Relaxed point defects in Li2Zn3Sn2S8 (P-4)

Each is one defect in a periodic cell, named by the atoms that it adds and removes. Nearby atoms may have rearranged, and its site needn't be the most stable one. Unless it was free, the lattice is the bulk crystal's, which may come from another functional.

S in place of one Li atom (Li7S33Sn8Zn12, charge -3), loosely relaxed in r2SCAN:
60
Lattice="10.7993 0 0 0 10.7993 0 0 0 11.1598" pbc="T T T"
Li 8.067 2.602 0.012
Li 8.081 8.172 0
Li 0.045 10.708 0.031
Li 10.789 5.394 0.124
S 1.33 1.325 1.497
S 6.675 1.343 1.541
S 4.201 3.962 1.511
S 9.428 3.993 1.515
S 1.332 6.786 1.537
S 6.732 6.763 1.472
S 9.525 9.343 1.526
S 4.084 9.391 1.462
Sn 2.747 5.303 2.822
Zn 0.026 2.661 2.884
Sn 8.067 5.358 2.926
Zn 5.404 8.081 2.885
Sn 2.697 10.784 2.89
Sn 8.13 10.775 2.868
Zn 5.402 2.684 2.977
Zn 0.03 8.071 2.975
S 4.11 1.283 4.348
S 9.498 1.322 4.307
S 1.311 4.043 4.303
S 4.107 6.724 4.28
S 9.506 6.706 4.32
S 6.71 9.44 4.299
S 6.635 4.077 4.359
S 1.286 9.481 4.356
Zn 8.111 2.737 5.608
Zn 8.116 8.073 5.597
Zn 2.761 8.161 5.552
Zn 2.642 2.616 5.654
S 9.413 4.185 6.693
S 6.805 1.204 6.816
S 4.216 4.006 6.76
S 1.422 6.721 6.756
S 6.702 6.706 6.82
S 1.306 1.313 6.937
S 9.515 9.433 6.866
S 4.093 9.54 6.852
Zn 3.062 5.492 8.041
Zn 8.111 5.341 8.139
Zn 2.693 0.054 8.237
Sn 5.46 2.57 8.292
Sn 0.042 7.985 8.313
Sn 5.462 8.159 8.3
Zn 8.162 10.741 8.268
Sn 10.705 2.773 8.702
S 1.345 4.996 9.368
S 6.816 4.028 9.649
S 4.009 1.339 9.696
S 4.157 6.712 9.677
S 9.285 6.736 9.685
S 1.421 9.41 9.684
S 6.769 9.538 9.721
S 9.174 0.93 9.987
S 1.559 3.548 10.856
Li 2.709 7.998 11.128
Li 5.356 0.039 11.157
Li 5.451 5.323 11.155

S in place of one Li atom (Li7S33Sn8Zn12, charge +2, atomic moments summing to 0.7 μB), relaxed in r2SCAN:
60
Lattice="10.7993 0 0 0 10.7993 0 0 0 11.1598" pbc="T T T"
Li 5.387 0.007 0.04
Li 2.667 2.672 0.023
Li 5.383 5.404 0.013
Li 10.777 5.408 0.046
Li 8.095 8.153 0.035
Li 8.129 2.652 0.092
Li 2.626 8.175 0.12
S 6.736 1.344 1.502
S 4.084 3.99 1.466
S 9.518 3.984 1.501
S 1.293 6.778 1.507
S 6.726 6.771 1.474
S 4.083 9.425 1.502
S 1.375 1.415 1.638
S 9.453 9.332 1.643
Zn 5.418 2.698 2.895
Sn 2.718 5.391 2.868
Sn 8.099 5.372 2.872
Zn 5.398 8.072 2.896
Zn 10.782 2.703 2.997
Zn 0.031 8.054 3.017
Sn 2.751 10.768 2.987
Sn 8.075 10.789 2.971
S 6.648 4.101 4.319
S 4.136 6.695 4.316
S 4.195 1.327 4.359
S 9.507 1.32 4.387
S 1.306 4.102 4.35
S 9.492 6.673 4.357
S 1.281 9.475 4.401
S 6.609 9.462 4.357
Zn 8.066 2.723 5.531
Zn 2.805 2.765 5.517
Zn 7.995 8.014 5.515
Zn 2.724 8.07 5.535
S 1.372 1.323 6.726
S 9.417 9.462 6.734
S 6.702 1.317 6.821
S 9.407 4.173 6.829
S 1.384 6.64 6.848
S 4.098 4.15 6.898
S 6.68 6.646 6.888
S 4.066 9.473 6.855
Zn 2.85 0.186 8.087
Sn 0.159 2.874 8.079
Sn 10.627 7.929 8.106
Zn 7.924 10.624 8.065
Sn 5.409 2.71 8.311
Zn 2.751 5.407 8.328
Zn 8.037 5.388 8.312
Sn 5.382 8.077 8.325
S 9.488 1.247 9.375
S 1.237 9.608 9.443
S 4.01 1.318 9.703
S 6.814 4.025 9.749
S 1.37 4.1 9.713
S 9.382 6.715 9.72
S 6.766 9.501 9.695
S 3.946 6.795 9.768
S 10.742 0.031 10.499

S in place of one Li atom (Li7S33Sn8Zn12, charge -2, atomic moments summing to 0.7 μB), loosely relaxed in r2SCAN:
60
Lattice="10.7993 0 0 0 10.7993 0 0 0 11.1598" pbc="T T T"
Li 5.363 0.037 0.009
Li 8.066 2.647 0.026
Li 5.389 5.322 0.02
Li 8.062 8.145 0.028
Li 0.001 10.748 0.027
Li 0.004 5.36 0.079
S 1.299 1.327 1.509
S 6.699 1.347 1.53
S 4.108 3.947 1.502
S 9.443 4.003 1.518
S 1.335 6.749 1.521
S 6.707 6.751 1.479
S 4.088 9.392 1.466
S 9.505 9.362 1.52
Zn 0.02 2.675 2.907
Sn 2.742 5.322 2.877
Sn 8.072 5.369 2.919
Zn 0.032 8.058 2.949
Zn 5.403 8.087 2.897
Sn 2.695 10.786 2.88
Sn 8.128 10.784 2.896
Zn 5.39 2.694 2.95
S 4.115 1.286 4.337
S 9.508 1.329 4.334
S 1.296 4.049 4.345
S 4.121 6.731 4.312
S 9.52 6.693 4.329
S 6.706 9.443 4.317
S 1.287 9.471 4.339
S 6.658 4.067 4.357
Zn 2.679 2.639 5.633
Zn 8.102 2.713 5.626
Zn 8.129 8.074 5.588
Zn 2.76 8.17 5.562
S 6.765 1.205 6.817
S 4.222 4.024 6.763
S 9.428 4.098 6.833
S 1.41 6.743 6.774
S 6.742 6.695 6.845
S 1.362 1.256 6.908
S 4.123 9.535 6.86
S 9.501 9.457 6.868
Zn 3.075 5.527 8.04
Zn 8.109 5.349 8.221
Zn 2.746 0.01 8.279
Sn 5.454 2.59 8.3
Sn 0.03 8.022 8.314
Sn 5.493 8.158 8.298
Zn 8.138 10.764 8.256
Sn 0.026 2.667 8.558
S 1.294 4.924 9.257
S 4.024 1.337 9.708
S 6.781 4.05 9.687
S 4.152 6.749 9.677
S 9.311 6.753 9.712
S 1.4 9.439 9.703
S 6.792 9.548 9.729
S 9.264 1.113 9.842
S 1.434 3.366 10.694
Li 2.7 8.023 11.143

S in place of one Zn atom (Li8S33Sn8Zn11, charge +4), loosely relaxed in r2SCAN:
60
Lattice="10.7993 0 0 0 10.7993 0 0 0 11.1598" pbc="T T T"
Li 8.255 2.541 0.092
Li 5.384 5.4 0.064
Li 2.514 8.269 0.075
S 1.272 1.348 1.446
S 6.656 1.328 1.476
S 4.041 3.945 1.468
S 9.555 4.001 1.501
S 1.276 6.708 1.52
S 6.721 6.781 1.476
S 4.076 9.445 1.53
S 9.5 9.4 1.474
Zn 5.557 2.843 2.797
Sn 2.798 5.442 2.835
Sn 8.108 5.386 2.842
Sn 2.523 10.678 2.834
Zn 10.65 2.511 2.851
Zn 10.766 8.049 2.905
Zn 5.409 8.062 2.901
Sn 8.063 10.753 2.852
S 9.446 1.265 4.342
S 6.669 4.116 4.316
S 9.569 6.617 4.341
S 4.136 6.702 4.339
S 6.633 9.469 4.342
S 3.905 1.4 4.406
S 1.309 3.882 4.378
S 1.207 9.423 4.369
Zn 8.372 8.307 5.213
S 2.641 2.665 5.457
Zn 8.058 2.698 5.547
Zn 2.698 8.076 5.569
S 1.362 1.352 6.516
S 6.662 1.335 6.814
S 9.387 4.182 6.799
S 1.373 6.636 6.815
S 4.153 9.443 6.791
S 9.442 9.503 6.814
S 4.718 4.759 7.085
S 6.241 6.184 7.124
Sn 10.754 2.814 8.198
Sn 0.019 8.079 8.212
Zn 2.859 10.771 8.155
Zn 8.026 10.791 8.167
Sn 5.634 2.777 8.434
Zn 2.73 5.615 8.38
Zn 8.142 5.273 8.458
Sn 5.233 8.091 8.477
S 9.483 1.286 9.518
S 1.388 9.589 9.515
S 3.987 1.437 9.554
S 1.452 4.066 9.559
S 9.432 6.757 9.669
S 6.76 9.483 9.659
S 6.927 4.034 9.98
S 3.883 6.812 9.965
Li 5.302 0.032 11.092
Li 2.64 2.673 11.122
Li 0.017 5.357 11.087
Li 10.776 10.775 11.073
Li 8.09 8.115 11.158

S in place of one Zn atom (Li8S33Sn8Zn11, charge +2), loosely relaxed in r2SCAN:
60
Lattice="10.7993 0 0 0 10.7993 0 0 0 11.1598" pbc="T T T"
Li 8.083 2.631 0.026
Li 5.396 5.394 0.004
S 9.465 4.02 1.428
S 1.293 6.799 1.447
S 1.298 1.385 1.475
S 4.046 3.987 1.482
S 6.69 6.788 1.478
S 9.473 9.437 1.467
S 6.639 1.356 1.559
S 4.093 9.464 1.56
Zn 10.678 2.649 2.836
Sn 2.695 5.443 2.837
Zn 5.516 2.881 2.865
Sn 8.108 5.421 2.854
Zn 10.744 8.083 2.879
Sn 2.53 10.696 2.862
Sn 8.078 10.76 2.915
Zn 5.411 8.071 2.951
S 1.145 4.101 4.248
S 9.496 1.322 4.317
S 4.1 6.689 4.324
S 9.54 6.7 4.312
S 6.694 4.14 4.354
S 1.209 9.429 4.369
S 6.66 9.463 4.366
S 3.881 1.43 4.495
S 2.58 2.622 5.572
Zn 8.095 2.703 5.573
Zn 2.697 8.058 5.588
Zn 8.125 8.085 5.592
S 1.29 1.174 6.702
S 6.743 1.278 6.815
S 9.464 4.14 6.816
S 1.355 6.646 6.844
S 4.11 9.476 6.792
S 9.508 9.51 6.838
S 4.321 4.266 6.873
S 6.774 6.662 6.866
Zn 2.785 5.424 8.243
Zn 8.099 10.774 8.221
Sn 5.501 2.715 8.301
Sn 10.764 2.744 8.255
Zn 8.135 5.407 8.312
Sn 0.026 8.073 8.273
Sn 5.444 8.09 8.286
Zn 2.819 10.702 8.252
S 4.015 1.342 9.619
S 9.452 1.298 9.631
S 1.431 4.055 9.608
S 1.391 9.524 9.644
S 4.038 6.748 9.71
S 9.453 6.732 9.716
S 6.77 9.523 9.689
S 6.838 4.082 9.752
Li 5.351 0.035 11.146
Li 2.693 2.671 11.119
Li 0.031 5.37 11.114
Li 10.79 10.795 11.131
Li 8.079 8.115 11.152
Li 2.704 8.154 11.153

S in place of one Zn atom (Li8S33Sn8Zn11, charge +3, atomic moments summing to 0.7 μB), loosely relaxed in r2SCAN:
60
Lattice="10.7993 0 0 0 10.7993 0 0 0 11.1598" pbc="T T T"
Li 5.43 5.453 0.034
Li 8.209 2.585 0.12
Li 2.575 8.245 0.098
S 1.288 1.336 1.395
S 4.092 4.022 1.398
S 6.66 1.348 1.47
S 9.554 4.031 1.479
S 1.27 6.768 1.47
S 6.739 6.803 1.502
S 4.113 9.441 1.522
S 9.473 9.4 1.491
Zn 10.691 2.536 2.8
Zn 5.514 2.85 2.793
Sn 2.814 5.497 2.767
Sn 2.566 10.71 2.817
Sn 8.122 5.393 2.859
Zn 5.442 8.1 2.932
Zn 10.791 8.088 2.903
Sn 8.071 10.793 2.859
S 3.993 1.476 4.223
S 1.385 3.945 4.196
S 9.488 1.297 4.317
S 6.693 4.101 4.312
S 9.593 6.638 4.342
S 4.132 6.736 4.321
S 1.236 9.462 4.358
S 6.665 9.5 4.373
S 2.759 2.801 5.208
Zn 8.395 8.314 5.237
Zn 8.094 2.697 5.569
Zn 2.692 8.09 5.581
S 1.15 1.096 6.798
S 6.676 1.326 6.825
S 9.442 4.11 6.847
S 1.359 6.636 6.819
S 4.085 9.476 6.84
S 9.429 9.487 6.874
S 4.712 4.752 7.054
S 6.236 6.18 7.125
Zn 2.689 0.008 8.189
Zn 8.011 10.793 8.229
Sn 10.754 2.649 8.257
Sn 0.017 8.053 8.257
Sn 5.594 2.762 8.419
Zn 8.163 5.207 8.437
Zn 2.694 5.554 8.376
Sn 5.187 8.08 8.456
S 3.996 1.4 9.573
S 1.414 4.035 9.579
S 1.361 9.504 9.634
S 9.372 1.267 9.659
S 9.395 6.723 9.67
S 6.73 9.435 9.661
S 3.868 6.77 9.945
S 6.895 4.028 9.958
Li 5.33 0.029 11.089
Li 2.681 2.699 11.11
Li 0.028 5.365 11.066
Li 10.738 10.747 11.099
Li 8.089 8.108 11.156

S in place of one Zn atom (Li8S33Sn8Zn11, charge +1, atomic moments summing to 0.7 μB), loosely relaxed in r2SCAN:
60
Lattice="10.7993 0 0 0 10.7993 0 0 0 11.1598" pbc="T T T"
Li 10.796 0.015 0.007
Li 8.057 2.639 0.01
Li 5.415 5.386 0.009
S 9.43 4.03 1.393
S 1.3 6.853 1.374
S 1.309 1.395 1.49
S 4.052 4.013 1.485
S 6.698 6.793 1.476
S 4.11 9.445 1.498
S 9.456 9.457 1.462
S 6.638 1.37 1.564
Zn 10.75 2.77 2.843
Sn 2.662 5.485 2.815
Zn 10.755 8.087 2.845
Sn 2.58 10.691 2.842
Sn 8.105 0.004 2.924
Zn 5.504 2.896 2.868
Sn 8.109 5.418 2.853
Zn 5.422 8.104 2.93
S 1.103 4.293 4.173
S 9.534 1.373 4.3
S 4.107 6.73 4.288
S 9.505 6.748 4.292
S 1.223 9.416 4.333
S 6.696 4.142 4.364
S 6.661 9.504 4.356
S 3.925 1.268 4.493
S 2.44 2.318 5.471
Zn 8.107 2.701 5.578
Zn 2.7 8.061 5.583
Zn 8.099 8.106 5.586
S 6.739 1.299 6.832
S 9.511 4.105 6.828
S 4.111 9.452 6.842
S 1.301 1.012 6.854
S 4.236 4.262 6.869
S 1.351 6.663 6.861
S 6.785 6.654 6.857
S 9.48 9.507 6.852
Zn 8.087 10.788 8.236
Sn 0.002 2.693 8.273
Sn 5.449 2.759 8.273
Zn 2.776 5.406 8.253
Zn 8.154 5.39 8.293
Sn 0.025 8.088 8.283
Sn 5.45 8.053 8.297
Zn 2.835 10.688 8.328
S 1.417 4.05 9.638
S 4.046 1.349 9.657
S 9.442 1.293 9.66
S 6.834 4.086 9.728
S 4.043 6.727 9.73
S 9.443 6.733 9.706
S 1.378 9.505 9.702
S 6.773 9.504 9.691
Li 5.383 0.033 11.145
Li 2.704 2.674 11.144
Li 0.016 5.386 11.118
Li 2.736 8.152 11.138
Li 8.083 8.114 11.156

Li in place of one S atom (Li9S31Sn8Zn12, charge +1), relaxed in r2SCAN:
60
Lattice="10.7993 0 0 0 10.7993 0 0 0 11.1598" pbc="T T T"
Li 0.036 0.02 0.042
Li 2.593 2.653 0.017
Li 2.672 8.169 0.038
Li 5.271 10.745 0.014
S 6.7 1.322 1.411
S 4.054 3.998 1.418
S 1.303 6.742 1.436
S 6.688 6.768 1.446
S 9.473 9.391 1.41
S 1.373 1.303 1.527
S 9.463 4.013 1.451
S 3.992 9.466 1.517
Zn 5.731 2.999 2.568
Sn 8.163 -0.001 2.823
Zn 0.03 2.643 2.794
Sn 8.149 5.468 2.848
Zn 5.301 8.105 2.789
Sn 2.718 5.427 2.858
Zn 0.076 8.16 2.859
Sn 2.946 0.251 3.183
S 1.259 4.076 4.239
S 6.697 9.447 4.222
S 9.505 1.344 4.284
S 6.67 4.127 4.283
S 4.116 6.726 4.309
S 9.537 6.783 4.282
S 1.262 9.502 4.28
Li 5.209 0.12 5.395
Zn 8.115 2.74 5.501
Zn 2.579 8.074 5.464
Zn 8.109 8.098 5.568
Zn 2.413 2.983 5.843
S 1.271 1.289 6.815
S 6.726 1.344 6.828
S 9.44 4.125 6.824
S 4.077 4.159 6.818
S 1.288 6.66 6.813
S 6.707 6.69 6.796
S 3.955 9.478 6.835
S 9.441 9.533 6.821
Zn 8.078 5.421 8.229
Sn 10.776 8.095 8.248
Zn 2.628 0.016 8.268
Sn 5.35 2.724 8.303
Sn 10.73 2.703 8.291
Zn 2.65 5.447 8.26
Sn 5.385 8.085 8.255
Zn 8.091 10.761 8.255
S 3.968 1.326 9.667
S 9.389 1.295 9.689
S 1.347 4.081 9.659
S 6.743 4.107 9.667
S 3.976 6.749 9.669
S 9.382 6.728 9.663
S 1.329 9.491 9.664
S 6.705 9.52 9.656
Li 8.082 2.709 11.119
Li 5.357 5.434 11.121
Li 10.761 5.397 11.127
Li 8.033 8.115 11.116

Li in place of one S atom (Li9S31Sn8Zn12, charge +3), loosely relaxed in r2SCAN:
60
Lattice="10.7993 0 0 0 10.7993 0 0 0 11.1598" pbc="T T T"
S 6.684 1.336 1.439
S 1.312 1.381 1.436
S 4.043 4.015 1.427
S 6.748 6.768 1.435
S 4.135 9.368 1.401
S 9.503 4.018 1.454
S 1.312 6.846 1.495
S 9.525 9.421 1.464
Sn 2.248 10.281 2.427
Zn 5.775 3.078 2.538
Sn 8.154 0.032 2.842
Zn 10.746 2.678 2.9
Sn 2.704 5.424 2.867
Sn 8.166 5.444 2.86
Zn 5.406 7.993 2.865
Zn 10.694 8.032 2.947
S 6.723 9.421 4.217
S 9.51 1.334 4.332
S 1.26 4.074 4.251
S 6.682 4.146 4.297
S 4.112 6.733 4.317
S 9.52 6.707 4.383
S 1.199 9.504 4.368
Zn 8.146 2.796 5.533
Zn 2.649 8.042 5.552
Zn 8.114 8.099 5.633
Li 5.417 10.783 5.611
Zn 2.365 3.08 5.958
S 1.255 1.327 6.831
S 4.106 4.208 6.801
S 9.469 4.185 6.832
S 1.287 6.678 6.821
S 6.7 6.69 6.801
S 9.476 9.554 6.823
S 6.775 1.405 6.852
S 3.935 9.492 6.881
Zn 8.088 5.45 8.249
Zn 2.603 0.066 8.285
Sn 10.712 2.748 8.312
Sn 5.374 2.78 8.3
Zn 2.661 5.448 8.254
Sn 5.409 8.086 8.272
Sn 10.773 8.104 8.274
Zn 8.106 10.796 8.25
S 3.989 1.357 9.637
S 9.351 1.346 9.689
S 1.349 4.115 9.672
S 6.761 4.14 9.685
S 4.018 6.71 9.656
S 9.392 6.749 9.688
S 1.338 9.509 9.691
S 6.736 9.528 9.65
Li 2.685 8.052 11.037
Li 10.722 0.041 11.072
Li 5.345 0.054 11.062
Li 2.681 2.715 11.075
Li 8.068 2.74 11.136
Li 5.378 5.435 11.135
Li 10.788 5.451 11.142
Li 8.079 8.153 11.117

Li in place of one S atom (Li9S31Sn8Zn12, charge -1), relaxed in r2SCAN:
60
Lattice="10.7993 0 0 0 10.7993 0 0 0 11.1598" pbc="T T T"
Li 0.03 0.07 0.032
Li 5.369 5.378 0.038
Li 5.359 0.022 0.089
Li 8.003 2.624 0.084
Li 2.653 2.675 0.08
S 4.083 9.241 1.272
S 6.773 6.702 1.439
S 1.187 6.778 1.4
S 9.379 9.516 1.427
S 1.436 1.245 1.538
S 9.507 3.909 1.484
S 4.055 4.019 1.53
S 6.454 1.492 1.729
Zn 5.334 8.026 2.736
Sn 2.592 5.425 2.818
Zn 10.751 8.183 2.842
Sn 8.017 0.084 2.868
Zn 0.13 2.589 2.872
Sn 8.141 5.336 2.875
Sn 3.036 10.75 3.046
Zn 4.954 2.77 3.421
S 4.053 6.734 4.247
S 9.49 1.323 4.321
S 1.3 4.049 4.312
S 9.51 6.767 4.259
S 1.202 9.447 4.269
S 6.623 9.43 4.251
S 6.71 4.175 4.396
Zn 3.188 2.792 5.19
Li 5.084 0.305 5.279
Zn 8.129 2.764 5.533
Zn 2.57 8.078 5.462
Zn 8.1 8.099 5.544
S 1.545 1.432 6.706
S 9.483 4.145 6.845
S 3.982 9.495 6.832
S 9.45 9.541 6.804
S 6.733 1.35 6.852
S 4.108 4.242 6.921
S 1.322 6.668 6.859
S 6.737 6.725 6.853
Zn 2.657 0.082 8.232
Sn 0.112 2.713 8.179
Sn 10.784 8.118 8.237
Zn 8.145 0.026 8.25
Sn 5.365 2.773 8.31
Zn 2.698 5.44 8.311
Zn 8.1 5.399 8.265
Sn 5.41 8.139 8.288
S 9.481 1.366 9.622
S 1.333 9.537 9.632
S 4.018 1.336 9.692
S 1.378 4.094 9.705
S 6.795 4.087 9.727
S 4.037 6.766 9.704
S 9.394 6.763 9.674
S 6.764 9.579 9.666
Li 10.705 5.347 11.131
Li 2.591 8.09 11.101
Li 8.04 8.14 11.146

Li in place of one S atom (Li9S31Sn8Zn12, charge -3), relaxed in r2SCAN:
60
Lattice="10.7993 0 0 0 10.7993 0 0 0 11.1598" pbc="T T T"
Li 10.718 0.101 0.017
Li 2.589 2.708 0.026
Li 5.358 5.449 0.025
Li 7.899 2.701 0.138
Li 5.344 10.798 0.065
S 1.187 6.791 1.337
S 4.033 9.285 1.299
S 4.061 4.047 1.408
S 1.382 1.269 1.536
S 9.5 3.968 1.481
S 6.771 6.754 1.451
S 9.378 9.486 1.461
S 6.449 1.467 1.685
Sn 2.62 5.432 2.733
Zn 5.327 8.092 2.737
Zn 10.769 8.139 2.825
Sn 8.018 0.098 2.87
Zn 0.117 2.642 2.878
Sn 8.155 5.386 2.886
Sn 2.99 0.036 3.104
Zn 4.996 2.759 3.301
S 4.06 6.73 4.193
S 1.194 9.378 4.248
S 9.47 1.369 4.316
S 1.364 4.087 4.269
S 6.718 4.174 4.321
S 9.495 6.812 4.29
S 6.587 9.495 4.274
Zn 3.382 2.914 5.108
Li 4.725 0.509 5.386
Zn 2.581 8.044 5.466
Zn 8.11 2.822 5.582
Zn 8.06 8.155 5.563
S 2.352 1.142 6.111
S 6.656 1.376 6.858
S 9.493 4.071 6.89
S 4.116 4.354 6.93
S 1.277 6.685 6.872
S 6.825 6.66 6.855
S 4.07 9.299 6.852
S 9.366 9.614 6.858
Zn 2.815 0.146 8.081
Sn 0.079 2.264 8.146
Sn 10.789 8.201 8.222
Sn 5.352 2.848 8.308
Zn 8.218 5.354 8.259
Sn 5.393 7.935 8.304
Zn 7.999 0.028 8.377
Zn 2.545 5.32 8.36
S 1.357 9.689 9.533
S 4.037 1.372 9.685
S 1.265 3.996 9.687
S 6.773 4.181 9.73
S 3.921 6.685 9.731
S 9.434 6.823 9.677
S 6.651 9.446 9.687
S 9.124 1.296 9.886
Li 10.734 5.326 11.064
Li 2.569 8.179 11.051
Li 8.05 8.158 11.139

Li in place of one S atom (Li9S31Sn8Zn12, charge +2, atomic moments summing to 0.6 μB), relaxed in r2SCAN:
60
Lattice="10.7993 0 0 0 10.7993 0 0 0 11.1598" pbc="T T T"
S 6.685 1.327 1.431
S 4.049 3.994 1.424
S 1.308 6.761 1.442
S 6.714 6.757 1.436
S 4.061 9.389 1.45
S 9.485 9.399 1.416
S 1.311 1.346 1.47
S 9.472 4.01 1.451
Zn 5.785 3.071 2.539
Sn 8.166 0.009 2.822
Zn 10.789 2.67 2.846
Zn 5.357 8.045 2.821
Sn 2.714 5.425 2.856
Sn 8.171 5.47 2.852
Zn 0.014 8.104 2.852
Sn 2.699 10.775 2.902
S 1.261 4.078 4.246
S 6.713 9.428 4.211
S 9.508 1.337 4.301
S 6.694 4.148 4.295
S 4.11 6.73 4.312
S 9.551 6.769 4.312
S 1.213 9.469 4.322
Li 5.329 0.032 5.506
Zn 8.131 2.758 5.519
Zn 2.598 8.046 5.514
Zn 8.12 8.098 5.59
Zn 2.368 3.079 5.939
S 1.264 1.32 6.815
S 6.75 1.374 6.849
S 9.449 4.149 6.834
S 4.1 4.197 6.823
S 1.282 6.657 6.827
S 6.707 6.696 6.797
S 9.453 9.543 6.821
S 3.937 9.481 6.852
Zn 8.076 5.434 8.241
Zn 2.612 0.046 8.266
Sn 5.354 2.746 8.313
Sn 10.719 2.722 8.309
Zn 2.661 5.458 8.273
Sn 5.394 8.088 8.262
Sn 10.768 8.098 8.259
Zn 8.1 10.776 8.257
S 6.718 9.523 9.649
S 3.973 1.332 9.658
S 9.377 1.311 9.695
S 1.348 4.097 9.666
S 6.75 4.118 9.679
S 9.384 6.735 9.674
S 3.992 6.752 9.675
S 1.331 9.502 9.658
Li 10.786 0 11.135
Li 2.623 2.68 11.131
Li 8.069 2.714 11.125
Li 5.358 5.429 11.122
Li 10.764 5.408 11.129
Li 2.639 8.127 11.127
Li 8.043 8.126 11.11
Li 5.306 10.781 11.124

Li in place of one S atom (Li9S31Sn8Zn12, charge -2, atomic moments summing to 0.6 μB), relaxed in r2SCAN:
60
Lattice="10.7993 0 0 0 10.7993 0 0 0 11.1598" pbc="T T T"
Li 5.358 5.411 0.035
Li 8.043 8.124 0
Li 5.342 10.789 0.032
Li 7.951 2.717 0.101
S 1.197 6.808 1.339
S 4.023 4.015 1.415
S 4.019 9.374 1.365
S 1.304 1.315 1.488
S 9.457 4.009 1.509
S 6.707 6.765 1.47
S 9.382 9.467 1.462
S 6.5 1.445 1.616
Sn 2.626 5.467 2.73
Zn 5.302 8.127 2.771
Zn 10.789 8.157 2.842
Sn 8.039 0.088 2.864
Zn 0.064 2.668 2.864
Sn 8.075 5.393 2.91
Sn 2.967 0.209 3.045
Zn 5.048 2.702 3.126
S 4.063 6.726 4.209
S 1.276 9.43 4.209
S 9.461 1.382 4.318
S 1.37 4.097 4.256
S 6.618 4.094 4.317
S 9.467 6.81 4.283
S 6.593 9.512 4.284
Zn 3.248 3.017 5.234
Li 4.878 0.295 5.543
Zn 2.591 8.055 5.473
Zn 8.084 2.804 5.593
Zn 8.061 8.156 5.583
S 2.594 1.039 6.023
S 1.266 6.687 6.849
S 6.667 1.358 6.88
S 9.48 4.067 6.868
S 4.135 4.373 6.928
S 6.829 6.646 6.857
S 4.065 9.241 6.917
S 9.38 9.614 6.852
Zn 2.804 0.147 8.106
Sn 0.09 2.282 8.109
Sn 10.788 8.191 8.223
Sn 5.358 2.835 8.314
Zn 8.231 5.351 8.257
Sn 5.409 7.889 8.344
Zn 8.025 0.004 8.388
Zn 2.523 5.345 8.354
S 1.352 9.683 9.533
S 4.017 1.39 9.691
S 1.23 4.013 9.66
S 6.772 4.175 9.722
S 9.433 6.817 9.678
S 6.666 9.429 9.703
S 9.18 1.327 9.829
S 3.917 6.659 9.768
Li 10.696 0.076 11.148
Li 2.536 2.725 11.147
Li 10.726 5.337 11.079
Li 2.595 8.218 11.076

Zn in place of one S atom (Li8S31Sn8Zn13, charge +2), loosely relaxed in r2SCAN:
60
Lattice="10.7993 0 0 0 10.7993 0 0 0 11.1598" pbc="T T T"
Li 2.615 2.652 0.049
Li 2.665 8.186 0.037
Li 5.278 10.774 0.009
Li 0.11 0.069 0.092
S 6.668 1.364 1.432
S 4.048 4.033 1.424
S 6.761 6.728 1.427
S 1.293 6.779 1.437
S 9.487 9.442 1.419
S 9.521 3.959 1.468
S 4.069 9.415 1.517
S 1.533 1.286 1.682
Zn 5.737 3.077 2.576
Sn 8.161 0.052 2.805
Zn 5.354 8.006 2.766
Zn 0.092 2.628 2.862
Sn 2.695 5.446 2.856
Sn 8.223 5.445 2.85
Zn 0.084 8.2 2.861
Sn 3.048 0.065 3.238
S 6.696 9.44 4.225
S 9.515 1.321 4.309
S 1.235 4.133 4.272
S 6.701 4.165 4.296
S 4.132 6.711 4.31
S 9.559 6.822 4.283
S 1.292 9.497 4.335
Zn 5.099 0.015 5.274
Zn 8.099 2.721 5.475
Zn 2.578 8.008 5.478
Zn 8.142 8.089 5.613
Zn 2.372 3.079 5.902
S 6.601 1.287 6.71
S 1.265 1.325 6.799
S 9.405 4.102 6.819
S 4.075 4.212 6.826
S 1.286 6.649 6.849
S 6.7 6.701 6.79
S 3.952 9.477 6.839
S 9.455 9.555 6.824
Zn 8.071 5.42 8.221
Zn 8.089 10.757 8.247
Zn 2.59 0.062 8.262
Sn 5.308 2.722 8.276
Sn 10.711 2.713 8.3
Zn 2.648 5.454 8.309
Sn 5.416 8.08 8.285
Sn 10.77 8.102 8.266
S 6.743 4.07 9.628
S 3.955 1.324 9.657
S 9.381 1.286 9.685
S 1.339 4.066 9.682
S 9.369 6.729 9.661
S 3.986 6.774 9.69
S 1.336 9.509 9.661
S 6.712 9.546 9.66
Li 8.082 2.713 11.121
Li 5.382 5.421 11.105
Li 10.757 5.402 11.138
Li 8.062 8.141 11.122

Zn in place of one S atom (Li8S31Sn8Zn13, charge +4), loosely relaxed in r2SCAN:
60
Lattice="10.7993 0 0 0 10.7993 0 0 0 11.1598" pbc="T T T"
S 1.299 1.394 1.43
S 4.018 4.021 1.435
S 9.492 4.016 1.447
S 6.747 6.778 1.44
S 4.142 9.375 1.403
S 6.643 1.369 1.458
S 1.293 6.865 1.486
S 9.494 9.433 1.469
Sn 2.286 10.33 2.44
Zn 5.744 3.115 2.57
Sn 8.159 0.094 2.806
Zn 5.343 7.946 2.839
Zn 10.749 2.695 2.898
Sn 2.671 5.437 2.855
Sn 8.175 5.454 2.856
Zn 10.698 8.063 2.938
S 6.719 9.409 4.209
S 9.518 1.322 4.335
S 1.224 4.106 4.253
S 6.683 4.176 4.312
S 4.11 6.705 4.323
S 9.541 6.716 4.373
S 1.208 9.537 4.363
Zn 8.163 2.813 5.468
Zn 2.638 8.043 5.479
Zn 8.156 8.056 5.655
Zn 2.342 3.088 5.931
Zn 5.675 10.534 5.853
S 1.243 1.331 6.812
S 4.095 4.206 6.767
S 9.448 4.172 6.821
S 1.308 6.707 6.802
S 6.687 6.685 6.787
S 9.483 9.549 6.812
S 6.78 1.401 6.861
S 3.971 9.487 6.885
Zn 2.654 5.45 8.226
Zn 8.083 5.438 8.231
Zn 2.569 0.117 8.285
Sn 5.306 2.806 8.312
Sn 10.706 2.752 8.305
Sn 5.445 8.024 8.336
Sn 10.78 8.096 8.273
Zn 8.163 10.757 8.288
S 3.975 1.347 9.644
S 1.348 4.124 9.648
S 9.348 1.353 9.695
S 6.75 4.124 9.657
S 3.999 6.695 9.668
S 9.381 6.742 9.668
S 1.354 9.512 9.668
S 6.741 9.53 9.661
Li 2.676 8.065 11.047
Li 10.727 0.028 11.067
Li 5.351 0.057 11.069
Li 2.664 2.734 11.071
Li 8.049 2.744 11.138
Li 5.379 5.422 11.144
Li 10.784 5.452 11.136
Li 8.085 8.144 11.12
